Relaxed point defects in Nb4MnAlSi2 (I4/mcm)

Each is one defect in a periodic cell, named by the atoms that it adds and removes. Nearby atoms may have rearranged, and its site needn't be the most stable one. Unless it was free, the lattice is the bulk crystal's, which may come from another functional.

One Nb vacancy (Al8Mn8Nb31Si16, net moment 0.1 μB), relaxed in r2SCAN:
63
Lattice="0 0 -10.0128 0 -10.0025 5.0064 -10.0025 0 -5.0064" pbc="T T T"
Nb -9.179 -2.207 -12.521
Si -6.535 -1.523 -12.51
Nb -7.345 -5.929 -10.013
Si -8.476 -3.488 -10.013
Nb -5.847 -2.784 -10.013
Si -3.47 -1.531 -10.013
Nb -7.781 -0.82 -10.013
Al -9.961 -9.915 -8.787
Al -5.036 -5.016 -8.778
Nb -7.742 -9.145 -7.524
Nb -5.816 -7.237 -7.528
Nb -2.764 -5.817 -7.503
Nb -7.239 -4.166 -7.53
Si -1.542 -3.445 -7.508
Nb -4.172 -2.769 -7.518
Nb -9.179 -2.207 -7.505
Si -6.535 -1.523 -7.516
Nb -2.208 -0.823 -7.521
Si -8.445 -6.515 -7.44
Al -9.994 -9.973 -6.27
Mn -4.997 -9.986 -6.26
Al -5.006 -4.993 -6.266
Mn -0.018 -4.982 -6.274
Mn -4.968 -0.007 -6.256
Nb -2.248 -9.168 -5.006
Si -6.537 -8.453 -5.006
Nb -9.19 -7.736 -5.006
Nb -4.166 -7.202 -5.006
Si -1.47 -6.539 -5.006
Nb -7.233 -5.817 -5.006
Nb -2.771 -4.173 -5.006
Si -8.461 -3.451 -5.006
Nb -5.823 -2.759 -5.006
Nb -0.82 -2.213 -5.006
Si -3.446 -1.539 -5.006
Nb -7.743 -0.855 -5.006
Mn -4.997 -9.986 -3.753
Mn -4.968 -0.007 -3.757
Al -9.994 -9.973 -3.743
Al -5.006 -4.993 -3.747
Mn -0.018 -4.982 -3.739
Si -8.445 -6.515 -2.573
Nb -7.742 -9.145 -2.489
Si -3.44 -8.464 -2.495
Nb -0.785 -7.709 -2.55
Nb -5.816 -7.237 -2.485
Nb -2.764 -5.817 -2.51
Nb -7.239 -4.166 -2.483
Si -1.542 -3.445 -2.505
Nb -4.172 -2.769 -2.495
Nb -2.208 -0.823 -2.492
Al -9.961 -9.915 -1.226
Al -5.036 -5.016 -1.235
Mn -0.006 -4.964 -1.245
Nb -2.224 -9.164 0
Si -6.522 -8.505 0
Nb -4.163 -7.24 0
Si -1.543 -6.52 0
Nb -2.782 -4.169 0
Nb -0.809 -2.174 0
Mn -0.006 -4.964 1.245
Si -3.44 -8.464 2.495
Nb -0.785 -7.709 2.55

One Mn vacancy (Al8Mn7Nb32Si16, net moment 1 μB), relaxed in r2SCAN:
63
Lattice="0 0 -10.0128 0 -10.0025 5.0064 -10.0025 0 -5.0064" pbc="T T T"
Nb -9.171 -2.231 -12.508
Al -9.998 0 -11.264
Mn -5.001 0 -11.264
Nb -9.164 -7.797 -10.015
Nb -7.207 -5.839 -10.015
Nb -5.824 -2.768 -10.016
Si -3.464 -1.537 -10.012
Nb -7.769 -0.822 -10.016
Si -8.461 -3.459 -9.919
Al -4.989 -5.001 -8.761
Mn -5.001 0 -8.764
Al 0 -0.012 -8.761
Si -8.461 -6.543 -7.603
Nb -7.769 -9.18 -7.507
Nb -5.824 -7.235 -7.507
Nb -2.771 -5.833 -7.501
Nb -7.207 -4.163 -7.508
Si -1.532 -3.47 -7.488
Nb -4.169 -2.774 -7.507
Nb -9.164 -2.206 -7.508
Si -6.53 -1.529 -7.514
Nb -2.228 -0.832 -7.507
Al -5.001 -5.005 -6.258
Mn -5.001 0 -6.258
Mn 0 -5.001 -6.104
Nb -2.234 -9.18 -5.009
Si -6.539 -8.465 -5.006
Nb -9.171 -7.772 -5.015
Nb -4.179 -7.235 -5.009
Nb -7.232 -5.833 -5.015
Nb -2.795 -4.163 -5.008
Si -8.471 -3.47 -5.028
Nb -5.833 -2.774 -5.009
Nb -0.838 -2.206 -5.008
Si -3.472 -1.529 -5.002
Nb -7.775 -0.832 -5.009
Si -1.542 -6.543 -4.913
Al -5.014 -5.001 -3.755
Mn -5.001 0 -3.752
Si -1.542 -3.459 -2.597
Nb -7.775 -9.171 -2.501
Si -3.472 -8.474 -2.508
Nb -0.838 -7.797 -2.502
Nb -5.833 -7.229 -2.501
Si -8.471 -6.533 -2.482
Nb -2.795 -5.839 -2.502
Nb -7.232 -4.17 -2.495
Nb -4.179 -2.768 -2.5
Si -6.539 -1.537 -2.504
Nb -2.234 -0.822 -2.5
Mn 0 -5.001 -1.406
Al -5.001 -4.997 -1.252
Al -0.004 0 -1.252
Nb -2.228 -9.171 -0.002
Si -6.53 -8.474 0.004
Nb -4.169 -7.229 -0.002
Si -1.532 -6.533 -0.021
Nb -2.771 -4.17 -0.008
Nb -0.831 -2.231 -0.008
Al 0 -9.99 1.252
Mn 0 -5.001 1.252
Si -3.464 -8.465 2.502
Nb -0.831 -7.772 2.512

One Al vacancy (Al7Mn8Nb32Si16), relaxed in r2SCAN:
63
Lattice="0 0 -10.0128 0 -10.0025 5.0064 -10.0025 0 -5.0064" pbc="T T T"
Nb -9.187 -2.199 -12.584
Si -6.532 -1.524 -12.51
Mn -9.993 -5.001 -11.264
Nb -7.244 -5.839 -10.016
Si -8.465 -3.455 -10.019
Nb -5.83 -2.763 -10.013
Si -3.471 -1.524 -10.019
Nb -7.783 -0.823 -10.029
Nb -9.187 -7.804 -9.945
Al -5.001 -5.001 -8.761
Mn -5.014 0 -8.761
Nb -7.803 -9.188 -7.577
Nb -2.2 -0.815 -7.577
Si -3.456 -8.464 -7.504
Nb -5.84 -7.243 -7.506
Si -8.48 -6.533 -7.503
Nb -2.762 -5.829 -7.51
Nb -7.24 -4.173 -7.51
Si -1.523 -3.47 -7.503
Nb -4.163 -2.76 -7.506
Nb -9.178 -2.219 -7.494
Si -6.546 -1.538 -7.504
Mn -5.001 -9.993 -6.258
Al -5.001 -5.001 -6.258
Mn -5.001 -0.01 -6.258
Al 0 0 -6.349
Si -6.546 -8.464 -5.012
Nb -9.178 -7.783 -5.022
Nb -4.163 -7.243 -5.01
Si -1.523 -6.533 -5.013
Nb -7.24 -5.829 -5.006
Nb -2.762 -4.173 -5.006
Si -8.48 -3.47 -5.013
Nb -5.84 -2.76 -5.01
Nb -0.824 -2.219 -5.022
Si -3.456 -1.538 -5.012
Nb -2.2 -9.188 -4.939
Nb -7.803 -0.815 -4.939
Al -5.001 -5.001 -3.755
Mn 0 -4.988 -3.755
Mn -4.988 0 -3.755
Al 0 0 -3.755
Nb -0.816 -7.804 -2.571
Nb -7.783 -9.179 -2.487
Si -3.471 -8.479 -2.497
Nb -5.83 -7.239 -2.503
Si -8.465 -6.547 -2.497
Nb -2.759 -5.839 -2.5
Nb -7.244 -4.164 -2.5
Si -1.537 -3.455 -2.497
Nb -4.172 -2.763 -2.503
Nb -2.22 -0.823 -2.487
Al -5.001 -5.001 -1.252
Mn -0.009 -5.001 -1.252
Al 0 0 -1.161
Nb -2.22 -9.179 -0.016
Si -6.532 -8.479 -0.006
Nb -4.172 -7.239 0
Si -1.537 -6.547 -0.006
Nb -2.759 -4.164 -0.003
Nb -0.816 -2.199 0.068
Mn 0 -5.014 1.252
Nb -0.824 -7.783 2.519

One Si vacancy (Al8Mn8Nb32Si15, net moment 0.6 μB), relaxed in r2SCAN:
63
Lattice="0 0 -10.0128 0 -10.0025 5.0064 -10.0025 0 -5.0064" pbc="T T T"
Nb -9.179 -2.213 -12.549
Si -6.554 -1.552 -12.478
Mn -9.996 -4.995 -11.27
Mn -5.005 -0.004 -11.265
Nb -9.167 -7.747 -10.013
Nb -7.286 -5.733 -10.013
Nb -5.857 -2.793 -10.013
Si -3.488 -1.547 -10.013
Nb -7.794 -0.856 -10.013
Mn -9.996 -4.995 -8.756
Al -5.012 -5.004 -8.759
Mn -5.005 -0.004 -8.76
Nb -7.773 -9.18 -7.507
Nb -5.839 -7.234 -7.519
Si -8.466 -6.535 -7.513
Nb -2.771 -5.835 -7.511
Nb -7.214 -4.177 -7.477
Si -1.534 -3.465 -7.507
Nb -4.179 -2.772 -7.513
Nb -9.179 -2.213 -7.477
Si -6.554 -1.552 -7.548
Nb -2.233 -0.838 -7.5
Al -4.987 -5.006 -6.254
Mn -5.014 -0.012 -6.259
Al -0.002 -0.01 -6.26
Nb -2.24 -9.183 -5.006
Si -6.548 -8.49 -5.006
Nb -9.172 -7.782 -5.006
Nb -4.181 -7.241 -5.006
Si -1.539 -6.54 -5.006
Nb -7.23 -5.836 -5.006
Nb -2.745 -4.165 -5.006
Si -8.467 -3.466 -5.006
Nb -5.822 -2.769 -5.006
Nb -0.732 -2.285 -5.006
Si -3.438 -1.54 -5.006
Nb -7.77 -0.821 -5.006
Al -0.005 -9.988 -3.759
Al -4.987 -5.006 -3.759
Mn -5.014 -0.012 -3.754
Al -0.002 -0.01 -3.753
Nb -7.773 -9.18 -2.506
Si -3.473 -8.475 -2.502
Nb -0.833 -7.773 -2.501
Nb -5.839 -7.234 -2.494
Si -8.466 -6.535 -2.5
Nb -2.771 -5.835 -2.501
Nb -7.214 -4.177 -2.536
Si -1.534 -3.465 -2.506
Nb -4.179 -2.772 -2.5
Nb -2.233 -0.838 -2.513
Al -5.012 -5.004 -1.253
Mn -0.001 -5.002 -1.249
Nb -2.227 -9.179 0
Si -6.541 -8.44 0
Nb -4.178 -7.229 0
Si -1.541 -6.542 0
Nb -2.781 -4.171 0
Nb -0.835 -2.228 0
Mn -0.001 -5.002 1.249
Si -3.473 -8.475 2.502
Nb -0.833 -7.773 2.501
Al -0.005 -9.988 3.759
